Relaxed point defects in IrSr2O4 (Pbam)

Each is one defect in a periodic cell, named by the atoms that it adds and removes. Nearby atoms may have rearranged, and its site needn't be the most stable one. Unless it was free, the lattice is the bulk crystal's, which may come from another functional.

One O vacancy (Ir12O47Sr24), relaxed in r2SCAN:
83
Lattice="6.0182 -9.8175 0 -6.0182 -9.8175 0 -6.0182 0 -10.0162" pbc="T T T"
O -6.773 -17.778 -9.97
O -5.246 -11.667 -10.012
O -6.782 -7.956 -10.007
O -9.798 -6.767 -9.996
O -5.25 -1.853 -9.984
Ir 0.041 -9.802 -9.926
Sr -5.572 -16.4 -8.347
O -4.167 -14.228 -8.347
Sr -6.497 -12.936 -8.347
Sr -9.481 -11.618 -8.347
Sr -3.477 -11.593 -8.347
O -7.243 -10.311 -8.347
O -1.114 -10.27 -8.347
O -4.862 -9.354 -8.347
Sr -8.536 -8.046 -8.347
Sr -2.556 -8.036 -8.347
Sr -5.544 -6.663 -8.347
O -7.856 -5.384 -8.347
O -1.847 -5.378 -8.347
O -4.174 -4.438 -8.347
Sr -6.479 -3.184 -8.347
Ir 0.041 -9.802 -6.768
O -3.779 -16.585 -6.697
Ir -3.005 -14.722 -6.676
O -2.231 -12.857 -6.678
O -5.246 -11.667 -6.681
O 0.769 -11.671 -6.71
Ir -6.027 -9.819 -6.67
O -6.782 -7.956 -6.687
O -0.755 -7.961 -6.724
O -3.78 -6.773 -6.674
Ir -3.009 -4.914 -6.673
O -2.239 -3.058 -6.666
O -7.176 -10.283 -5.051
Sr -2.548 -17.878 -5.017
O -1.843 -15.197 -5.008
O -4.173 -14.259 -5.006
Sr -6.48 -12.978 -5.013
Sr -0.474 -12.937 -5.003
Sr -3.476 -11.577 -4.995
O -4.832 -9.338 -4.981
O 1.154 -9.345 -5.042
Sr -2.527 -8.069 -5.006
Sr -5.545 -6.667 -5.002
Sr 0.474 -6.698 -5.021
O -1.84 -5.392 -5.007
O -4.175 -4.44 -5.006
Sr -3.484 -1.748 -5.019
O -1.225 -10.304 -4.84
Ir -6.018 -9.814 -3.35
O -6.784 -7.958 -3.35
O -2.243 -3.06 -3.356
O -3.773 -16.59 -3.345
Ir -3.007 -14.732 -3.34
O -2.243 -12.878 -3.322
O -5.248 -11.67 -3.343
O 0.77 -11.67 -3.334
Ir 0 -9.814 -3.327
O -0.765 -7.958 -3.327
O -3.773 -6.772 -3.333
Ir -3.007 -4.914 -3.338
O -1.225 -0.486 -1.838
Sr 0.474 -16.516 -1.657
O -1.84 -15.209 -1.671
O -4.175 -14.257 -1.672
O 1.845 -14.259 -1.672
Sr -0.462 -12.978 -1.664
Sr -3.484 -11.565 -1.658
Sr 2.542 -11.577 -1.682
O 1.186 -9.338 -1.697
Sr -2.548 -8.061 -1.66
Sr 3.491 -8.069 -1.671
Sr 0.474 -6.667 -1.675
O -1.843 -5.379 -1.67
Sr -0.474 -3.12 -1.675
O -1.158 -10.283 -1.627
O -4.864 -9.345 -1.635
O -2.239 -12.876 -0.011
O 3.787 -12.857 0.001
Ir -0.008 -9.819 -0.008
O 2.238 -6.773 -0.004
Ir -3.005 -4.904 -0.002
Ir 3.01 -4.914 -0.004
